Relaxed point defects in ZnBeAsN3 (Cc)

Each is one defect in a periodic cell, named by the atoms that it adds and removes. Nearby atoms may have rearranged, and its site needn't be the most stable one. Unless it was free, the lattice is the bulk crystal's, which may come from another functional.

Al in place of one Be atom (AlAs16Be15N48Zn16, charge +1), loosely relaxed in r2SCAN:
96
Lattice="0 -10.5627 0 9.1577 -5.2814 0.0005 -0.0164 -5.2814 9.8544" pbc="T T T"
Zn 6.103 -11.503 0.024
Zn 1.534 -8.808 0.035
Al 7.567 -8.743 0.036
Zn 6.086 -6.129 0.029
Zn 1.576 -3.531 0.027
Be 7.569 -14.01 0.057
Be 2.988 -11.381 0.054
Be 2.999 -6.092 0.055
N 8.936 -16.643 1.831
N 4.361 -14.014 1.829
N 7.728 -13.967 1.807
N 8.94 -11.376 1.833
N 3.151 -11.33 1.8
N 4.358 -8.735 1.824
N 3.156 -6.049 1.802
N 7.738 -8.703 1.878
N 6.088 -11.631 2.033
N 1.509 -8.992 2.042
N 6.095 -6.36 2.03
N 1.514 -3.707 2.034
As 4.496 -12.279 2.447
Zn 6.122 -14.956 2.496
As 9.075 -14.905 2.461
Be 7.565 -12.4 2.523
Zn 1.544 -12.308 2.492
Be 2.987 -9.762 2.522
Zn 6.086 -9.694 2.53
As 9.111 -9.661 2.485
Be 7.569 -7.096 2.548
Zn 1.555 -7.04 2.499
As 4.499 -6.996 2.451
Be 3 -4.476 2.516
N 8.934 -15.036 4.305
N 4.355 -12.398 4.292
N 7.725 -12.446 4.271
N 3.151 -9.808 4.264
N 8.941 -9.763 4.309
N 7.726 -7.162 4.271
N 4.357 -7.118 4.294
N 3.147 -4.524 4.261
N 6.084 -14.781 4.509
N 1.507 -12.138 4.498
N 6.083 -9.496 4.516
N 1.508 -6.856 4.503
As 9.075 -16.779 4.904
Zn 6.114 -16.743 4.949
As 4.489 -14.136 4.903
Zn 6.113 -11.459 4.948
As 9.074 -11.504 4.914
As 4.489 -8.854 4.913
Zn 1.546 -8.815 4.938
Zn 1.547 -14.095 4.953
Be 7.561 -14.013 4.984
Be 2.988 -11.375 4.98
Be 7.563 -8.731 4.988
Be 2.988 -6.092 4.981
N 8.932 -16.656 6.75
N 3.143 -11.328 6.729
N 7.723 -8.684 6.732
N 3.143 -6.045 6.729
N 4.344 -14.012 6.751
N 7.72 -13.966 6.756
N 8.932 -11.367 6.757
N 4.348 -8.733 6.757
N 6.078 -16.927 6.961
N 1.501 -14.27 6.957
N 6.076 -11.63 6.959
N 1.513 -8.987 6.955
As 9.089 -14.926 7.335
Be 7.559 -17.679 7.441
Be 2.971 -15.038 7.435
Zn 6.085 -14.976 7.353
Be 7.567 -12.363 7.409
Zn 1.537 -12.318 7.407
As 4.487 -12.278 7.366
Be 2.99 -9.757 7.44
Zn 6.11 -9.671 7.406
As 9.071 -9.626 7.367
Zn 1.533 -7.03 7.406
As 4.483 -7 7.37
N 8.93 -20.29 9.222
N 4.333 -17.679 9.219
N 7.718 -17.721 9.194
N 3.099 -15.093 9.189
N 8.968 -15.068 9.197
N 4.347 -12.403 9.22
N 7.718 -12.347 9.17
N 3.143 -9.808 9.191
N 5.988 -14.825 9.391
N 1.508 -12.144 9.424
N 6.073 -9.479 9.42
N 1.487 -6.86 9.424
As 9.079 -16.808 9.842
As 4.418 -14.136 9.834
As 9.09 -11.438 9.844
As 4.48 -8.849 9.836

Al in place of one Be atom (AlAs16Be15N48Zn16, charge -1), loosely relaxed in r2SCAN:
96
Lattice="0 -10.5627 0 9.1577 -5.2814 0.0005 -0.0164 -5.2814 9.8544" pbc="T T T"
Be 7.585 -13.975 0.025
Zn 6.174 -11.541 0.023
Be 2.986 -11.393 0.038
Al 7.616 -8.779 0.01
Be 2.959 -6.115 0.034
Zn 6.096 -6.143 0.009
Zn 1.535 -3.568 0.003
As 9.067 -11.489 0.083
N 8.943 -16.65 1.814
N 4.36 -14.024 1.829
N 7.735 -13.946 1.807
N 3.157 -11.342 1.789
N 4.37 -8.746 1.826
N 3.161 -6.057 1.796
N 7.763 -8.732 1.862
N 6.1 -11.644 2.043
N 1.523 -9.008 2.022
N 6.102 -6.373 2.016
N 1.507 -3.729 2.021
As 9.08 -14.903 2.438
As 4.504 -12.286 2.442
As 4.505 -7.003 2.439
Zn 6.137 -14.961 2.478
Zn 1.545 -12.336 2.468
Be 2.99 -9.775 2.507
Zn 6.12 -9.704 2.525
Zn 1.594 -7.064 2.542
Be 7.581 -7.114 2.53
Be 2.983 -4.485 2.514
As 9.117 -9.672 2.592
Be 7.549 -12.415 2.67
N 8.993 -11.442 2.731
N 3.167 -9.819 4.247
N 8.929 -15.034 4.281
N 4.343 -12.409 4.287
N 4.364 -7.122 4.284
N 7.718 -7.143 4.253
N 3.13 -4.529 4.266
N 7.584 -12.522 4.403
N 8.954 -9.597 4.435
N 6.056 -14.816 4.494
N 1.513 -12.126 4.471
N 6.091 -9.489 4.514
N 1.553 -6.9 4.607
As 9.047 -11.494 4.689
As 9.078 -16.77 4.881
As 4.478 -14.147 4.899
As 4.494 -8.855 4.906
Zn 1.549 -8.832 4.925
Zn 6.11 -6.192 4.946
Zn 1.555 -14.071 4.999
Be 7.508 -14.033 5.025
Be 2.985 -11.379 4.967
Zn 6.078 -11.438 4.997
Be 7.587 -8.708 5.016
Be 2.974 -6.101 5.005
N 8.933 -16.651 6.707
N 7.694 -13.982 6.738
N 8.912 -11.374 6.707
N 3.137 -11.332 6.714
N 7.709 -8.684 6.737
N 3.159 -6.033 6.749
N 4.346 -14.015 6.751
N 4.348 -8.733 6.752
N 6.074 -16.931 6.945
N 1.53 -8.995 6.915
N 1.501 -14.277 6.982
N 6.055 -11.615 6.997
As 9.092 -14.912 7.291
As 9.058 -9.67 7.328
Zn 1.487 -7.017 7.318
Be 7.567 -17.691 7.435
Zn 6.09 -14.988 7.367
Be 7.582 -12.354 7.369
Zn 1.507 -12.317 7.411
As 4.473 -12.28 7.37
Be 2.978 -9.76 7.426
Zn 6.117 -9.657 7.422
As 4.486 -6.999 7.375
Be 2.962 -15.04 7.45
N 7.734 -17.745 9.106
N 8.985 -15.031 9.076
N 8.929 -20.302 9.204
N 4.345 -17.686 9.223
N 3.105 -15.098 9.198
N 4.35 -12.417 9.22
N 7.719 -12.36 9.163
N 3.141 -9.816 9.181
N 6 -14.841 9.401
N 1.508 -12.137 9.365
N 6.071 -9.485 9.436
N 1.495 -6.873 9.396
As 4.431 -14.148 9.837
As 9.098 -11.445 9.818
As 4.473 -8.86 9.834
Zn 1.498 -14.051 9.852

Al in place of one Be atom (AlAs16Be15N48Zn16, atomic moments summing to 0.8 μB), loosely relaxed in r2SCAN:
96
Lattice="0 -10.5627 0 9.1577 -5.2814 0.0005 -0.0164 -5.2814 9.8544" pbc="T T T"
Be 7.566 -14.004 0.049
Zn 6.146 -11.53 0.028
As 9.052 -11.484 0.021
Zn 1.526 -8.787 0.031
Al 7.597 -8.765 0.025
Be 2.966 -6.109 0.05
Zn 6.083 -6.141 0.03
Zn 1.547 -3.557 0.026
Be 2.989 -11.39 0.052
N 8.941 -16.655 1.826
N 4.355 -14.026 1.831
N 7.727 -13.965 1.814
N 3.151 -11.345 1.799
N 4.363 -8.746 1.826
N 3.156 -6.061 1.805
N 7.755 -8.73 1.878
N 6.093 -11.645 2.045
N 1.518 -9.01 2.043
N 6.099 -6.377 2.033
N 1.502 -3.734 2.043
N 8.969 -11.454 2.176
As 4.498 -12.289 2.447
As 4.5 -7.006 2.45
Zn 6.125 -14.966 2.483
As 9.075 -14.912 2.45
Zn 1.542 -12.338 2.483
Be 2.992 -9.778 2.516
Zn 6.102 -9.704 2.525
As 9.108 -9.71 2.539
Zn 1.569 -7.058 2.534
Be 7.579 -7.12 2.542
Be 2.989 -4.487 2.519
Be 7.569 -12.402 2.601
N 8.93 -15.037 4.292
N 7.687 -12.454 4.337
N 4.351 -12.406 4.294
N 3.165 -9.819 4.255
N 7.729 -7.167 4.267
N 4.355 -7.123 4.295
N 3.14 -4.529 4.269
N 8.946 -9.732 4.375
N 6.074 -14.791 4.496
N 1.51 -12.139 4.488
N 6.089 -9.496 4.515
N 1.514 -6.863 4.554
As 9.077 -16.777 4.897
As 4.486 -14.143 4.904
As 9.068 -11.504 4.92
As 4.494 -8.858 4.914
Zn 1.555 -8.823 4.91
Zn 6.117 -6.186 4.941
Zn 1.55 -14.087 4.977
Be 7.541 -14.016 4.99
Zn 6.094 -11.453 4.97
Be 2.987 -11.381 4.977
Be 7.575 -8.735 5.002
Be 2.983 -6.094 4.998
N 8.933 -16.636 6.726
N 7.7 -13.954 6.719
N 3.138 -11.331 6.726
N 7.72 -8.687 6.732
N 3.152 -6.04 6.742
N 4.347 -14.015 6.755
N 8.926 -11.37 6.773
N 4.355 -8.733 6.758
N 6.08 -16.925 6.948
N 1.539 -8.978 6.899
N 1.501 -14.269 6.973
N 6.061 -11.62 6.978
As 9.099 -14.883 7.291
Be 7.565 -17.679 7.433
Be 2.969 -15.037 7.448
Zn 6.101 -14.978 7.359
Be 7.558 -12.362 7.405
Zn 1.515 -12.305 7.424
As 4.477 -12.28 7.373
Be 2.984 -9.756 7.429
Zn 6.115 -9.663 7.423
As 9.068 -9.63 7.371
Zn 1.535 -7.036 7.397
As 4.491 -6.997 7.375
N 7.712 -17.766 9.141
N 8.99 -14.979 9.085
N 8.929 -20.299 9.225
N 4.34 -17.685 9.223
N 3.1 -15.099 9.197
N 4.343 -12.411 9.225
N 7.707 -12.35 9.174
N 3.132 -9.815 9.185
N 5.996 -14.837 9.396
N 1.49 -12.147 9.41
N 6.064 -9.491 9.435
N 1.491 -6.868 9.422
As 4.426 -14.146 9.835
As 9.09 -11.448 9.837
As 4.467 -8.861 9.836

Al in place of one Be atom (AlAs16Be15N48Zn16, charge +1), loosely relaxed in HSE06:
96
Lattice="0 -10.5627 0 9.1577 -5.2814 0.0005 -0.0164 -5.2814 9.8544" pbc="T T T"
Zn 6.102 -11.509 0.026
Zn 1.533 -8.812 0.033
Al 7.568 -8.741 0.035
Zn 6.086 -6.126 0.029
Zn 1.578 -3.531 0.027
Be 7.575 -14.009 0.058
Be 2.992 -11.38 0.053
Be 3.003 -6.091 0.054
N 8.932 -16.636 1.827
N 4.355 -14.006 1.82
N 7.736 -13.965 1.809
N 8.933 -11.367 1.831
N 3.159 -11.329 1.799
N 4.353 -8.729 1.821
N 3.164 -6.045 1.801
N 7.749 -8.699 1.881
N 6.08 -11.644 2.042
N 1.504 -9.001 2.048
N 6.086 -6.369 2.038
N 1.507 -3.718 2.042
As 4.489 -12.284 2.448
As 4.493 -7.001 2.446
Zn 6.12 -14.955 2.493
As 9.072 -14.911 2.457
Be 7.565 -12.401 2.526
Zn 1.544 -12.309 2.492
Be 2.987 -9.764 2.522
Zn 6.089 -9.696 2.527
As 9.106 -9.664 2.486
Be 7.569 -7.094 2.55
Zn 1.555 -7.039 2.496
Be 3.002 -4.475 2.517
N 8.927 -15.045 4.294
N 4.35 -12.406 4.285
N 7.734 -12.447 4.274
N 3.16 -9.809 4.264
N 8.935 -9.772 4.304
N 7.735 -7.161 4.273
N 4.35 -7.129 4.283
N 3.156 -4.526 4.261
N 6.077 -14.773 4.515
N 1.502 -12.13 4.505
N 6.079 -9.487 4.52
N 1.503 -6.85 4.509
As 9.076 -16.774 4.907
As 4.486 -14.131 4.902
As 9.075 -11.5 4.917
As 4.488 -8.852 4.914
Zn 1.548 -8.818 4.939
Zn 1.549 -14.095 4.955
Be 7.561 -14.014 4.981
Zn 6.113 -11.46 4.952
Be 2.991 -11.374 4.979
Be 7.564 -8.729 4.988
Zn 6.112 -6.182 4.951
Be 2.989 -6.093 4.979
N 8.928 -16.649 6.746
N 4.339 -14.004 6.744
N 3.153 -11.326 6.728
N 4.341 -8.722 6.749
N 7.73 -8.681 6.731
N 3.151 -6.044 6.727
N 7.73 -13.963 6.753
N 8.924 -11.359 6.751
N 6.073 -16.933 6.97
N 1.497 -14.28 6.965
N 6.072 -11.635 6.969
N 1.51 -8.994 6.963
Zn 6.086 -14.971 7.35
As 9.088 -14.926 7.329
Be 7.56 -17.679 7.442
Be 2.974 -15.039 7.435
Be 7.568 -12.362 7.409
Zn 1.541 -12.317 7.408
As 4.487 -12.28 7.364
Be 2.994 -9.758 7.439
Zn 6.109 -9.666 7.408
As 9.068 -9.629 7.364
Zn 1.533 -7.026 7.409
As 4.48 -7.001 7.369
N 8.925 -20.299 9.21
N 4.328 -17.689 9.211
N 7.729 -17.722 9.195
N 3.112 -15.092 9.189
N 8.964 -15.088 9.185
N 4.343 -12.411 9.209
N 7.729 -12.342 9.17
N 3.152 -9.808 9.19
N 5.98 -14.82 9.395
N 1.507 -12.136 9.431
N 6.072 -9.467 9.428
N 1.484 -6.849 9.432
As 4.421 -14.129 9.839
As 9.089 -11.433 9.849
As 4.481 -8.848 9.835
As 9.082 -16.813 9.852

Al in place of one Be atom (AlAs16Be15N48Zn16, atomic moments summing to 0.7 μB), loosely relaxed in HSE06:
96
Lattice="0 -10.5627 0 9.1577 -5.2814 0.0005 -0.0164 -5.2814 9.8544" pbc="T T T"
Be 7.572 -13.994 0.042
Zn 6.144 -11.529 0.024
As 9.052 -11.483 0.021
Be 2.991 -11.382 0.047
Zn 1.529 -8.781 0.027
Al 7.6 -8.759 0.02
Be 2.968 -6.1 0.043
Zn 6.083 -6.134 0.024
Zn 1.544 -3.555 0.023
N 8.933 -16.638 1.813
N 4.348 -14.009 1.817
N 7.737 -13.958 1.809
N 3.16 -11.338 1.793
N 4.361 -8.733 1.814
N 3.165 -6.052 1.798
N 7.769 -8.728 1.876
N 6.088 -11.65 2.046
N 1.514 -9.009 2.046
N 6.094 -6.379 2.034
N 1.497 -3.737 2.046
N 8.961 -11.444 2.184
As 9.075 -14.909 2.445
As 4.496 -12.286 2.443
As 4.496 -7.004 2.44
Zn 6.124 -14.957 2.477
Zn 1.541 -12.332 2.476
Be 2.993 -9.772 2.51
Zn 6.104 -9.702 2.519
As 9.108 -9.709 2.546
Be 7.581 -7.117 2.538
Zn 1.567 -7.045 2.531
Be 2.989 -4.482 2.515
Be 7.58 -12.394 2.601
N 3.174 -9.813 4.249
N 8.925 -15.042 4.278
N 7.695 -12.451 4.336
N 4.347 -12.409 4.281
N 7.738 -7.163 4.261
N 4.349 -7.13 4.278
N 3.15 -4.525 4.264
N 8.939 -9.732 4.376
N 6.068 -14.779 4.498
N 1.505 -12.125 4.488
N 6.083 -9.483 4.516
N 1.512 -6.848 4.561
As 9.076 -16.769 4.89
As 4.484 -14.133 4.9
As 9.066 -11.495 4.913
As 4.493 -8.85 4.91
Zn 1.556 -8.817 4.906
Zn 6.116 -6.184 4.936
Zn 1.551 -14.083 4.971
Be 7.542 -14.008 4.986
Be 2.989 -11.374 4.969
Zn 6.096 -11.448 4.968
Be 7.577 -8.728 4.998
Be 2.986 -6.088 4.992
N 8.928 -16.624 6.712
N 4.341 -13.998 6.742
N 7.711 -13.947 6.712
N 3.148 -11.324 6.718
N 4.347 -8.717 6.745
N 7.727 -8.682 6.727
N 3.159 -6.032 6.736
N 8.921 -11.354 6.759
N 6.074 -16.927 6.95
N 1.532 -8.981 6.902
N 1.497 -14.272 6.975
N 6.061 -11.623 6.981
As 9.095 -14.885 7.28
Be 7.562 -17.68 7.43
Be 2.971 -15.033 7.442
Zn 6.099 -14.969 7.35
Be 7.563 -12.355 7.399
Zn 1.519 -12.296 7.415
As 4.477 -12.275 7.366
Be 2.985 -9.751 7.422
Zn 6.111 -9.656 7.417
As 9.066 -9.626 7.367
Zn 1.536 -7.028 7.394
As 4.487 -6.995 7.368
N 7.724 -17.759 9.129
N 8.983 -15 9.072
N 8.926 -20.3 9.212
N 4.334 -17.689 9.209
N 3.11 -15.092 9.191
N 4.34 -12.417 9.209
N 7.717 -12.342 9.169
N 3.141 -9.808 9.18
N 5.992 -14.825 9.395
N 1.488 -12.129 9.408
N 6.061 -9.475 9.436
N 1.487 -6.854 9.425
As 4.428 -14.138 9.832
As 9.088 -11.439 9.833
As 4.468 -8.851 9.831

Al in place of one Be atom (AlAs16Be15N48Zn16, charge -1), relaxed in HSE06:
96
Lattice="0 -10.5627 0 9.1577 -5.2814 0.0005 -0.0164 -5.2814 9.8544" pbc="T T T"
Be 7.587 -13.974 0.024
Zn 6.173 -11.546 0.024
Be 2.989 -11.391 0.037
Al 7.615 -8.775 0.012
Be 2.964 -6.111 0.034
Zn 6.098 -6.141 0.007
Zn 1.535 -3.564 0.002
As 9.066 -11.482 0.079
N 8.935 -16.64 1.804
N 4.352 -14.015 1.822
N 7.744 -13.945 1.807
N 3.166 -11.341 1.789
N 4.363 -8.736 1.817
N 3.17 -6.054 1.797
N 7.77 -8.736 1.87
N 6.094 -11.654 2.05
N 1.518 -9.016 2.028
N 6.096 -6.38 2.022
N 1.499 -3.737 2.029
As 9.078 -14.908 2.437
As 4.5 -12.29 2.444
As 4.503 -7.006 2.439
Zn 6.135 -14.958 2.479
Zn 1.542 -12.332 2.465
Be 2.992 -9.776 2.506
Zn 6.114 -9.709 2.525
Zn 1.594 -7.061 2.54
Be 7.582 -7.114 2.53
Be 2.983 -4.483 2.515
As 9.113 -9.672 2.598
Be 7.552 -12.415 2.673
N 8.986 -11.437 2.732
N 3.176 -9.823 4.247
N 8.925 -15.047 4.272
N 4.339 -12.42 4.281
N 4.356 -7.135 4.276
N 7.726 -7.147 4.253
N 3.139 -4.531 4.266
N 7.598 -12.525 4.405
N 8.948 -9.607 4.434
N 6.052 -14.812 4.503
N 1.509 -12.12 4.475
N 6.085 -9.485 4.52
N 1.545 -6.891 4.613
As 9.047 -11.489 4.686
As 9.077 -16.771 4.879
As 4.478 -14.146 4.901
As 4.492 -8.855 4.906
Zn 1.551 -8.833 4.923
Zn 6.108 -6.2 4.949
Zn 1.559 -14.073 5.001
Be 7.51 -14.035 5.028
Be 2.988 -11.381 4.966
Zn 6.085 -11.445 4.999
Be 7.589 -8.711 5.017
Be 2.974 -6.1 5.003
N 8.928 -16.646 6.697
N 4.342 -14.006 6.744
N 7.707 -13.982 6.739
N 8.906 -11.364 6.698
N 3.148 -11.332 6.713
N 4.339 -8.723 6.743
N 7.715 -8.684 6.738
N 3.168 -6.031 6.747
N 1.525 -9.004 6.92
N 6.07 -16.94 6.955
N 1.497 -14.283 6.989
N 6.054 -11.623 7.004
As 9.093 -14.921 7.29
As 9.057 -9.67 7.328
Zn 1.488 -7.015 7.312
Be 7.569 -17.694 7.438
Be 2.964 -15.04 7.449
Zn 6.093 -14.987 7.366
Be 7.589 -12.353 7.365
Zn 1.509 -12.311 7.416
As 4.474 -12.283 7.37
Be 2.98 -9.761 7.424
Zn 6.113 -9.654 7.422
As 4.483 -7.002 7.375
N 7.745 -17.742 9.109
N 8.981 -15.042 9.071
N 8.925 -20.304 9.196
N 4.338 -17.694 9.215
N 3.113 -15.099 9.197
N 4.346 -12.425 9.213
N 7.73 -12.353 9.162
N 3.149 -9.814 9.181
N 5.992 -14.836 9.407
N 1.505 -12.124 9.377
N 6.066 -9.475 9.443
N 1.491 -6.862 9.401
As 4.429 -14.146 9.836
As 9.098 -11.438 9.816
As 4.472 -8.855 9.835
Zn 1.503 -14.046 9.852
